Relaxed point defects in ScTc4Ge2 (P42/mnm)

Each is one defect in a periodic cell, named by the atoms that it adds and removes. Nearby atoms may have rearranged, and its site needn't be the most stable one. Unless it was free, the lattice is the bulk crystal's, which may come from another functional.

One interstitial He atom (Ge8HeSc4Tc16), relaxed in r2SCAN with the lattice free:
29
Lattice="-14.3902 0.1256 -0.0001 21.6481 -7.3835 0.0001 -21.5852 0.1884 4.3078" pbc="T T T"
Tc 11.589 -6.177 0.006
Tc 4.447 -6.144 0.029
Ge 9.32 -5.196 0.026
Ge 2.249 -5.009 0.034
Tc 6.218 -4.374 0.029
Tc -1.008 -4.258 0.006
Tc 8.339 -2.927 0.006
Tc 1.113 -2.811 0.029
Ge 5.081 -2.177 0.034
Ge -1.991 -1.991 0.027
Tc -4.258 -1.008 0.006
Tc 2.884 -1.04 0.029
Sc 14.489 -7.285 0.06
He 7.295 -7.221 1.144
Ge -1.493 -5.566 2.122
Sc -3.53 -3.53 2.07
Ge -19.956 -1.367 2.122
Tc 2.661 -6.428 2.15
Tc -4.513 -6.337 2.214
Ge 5.763 -5.689 2.197
Tc 0.829 -4.597 2.15
Tc -6.337 -4.513 2.214
Tc -7.889 -2.462 2.15
Tc -15.112 -2.42 2.214
Ge -12.822 -1.369 2.197
Tc -16.936 -0.596 2.214
Tc -9.72 -0.631 2.15
Sc -10.725 -3.467 2.291
Sc 0.098 -7.159 3.617
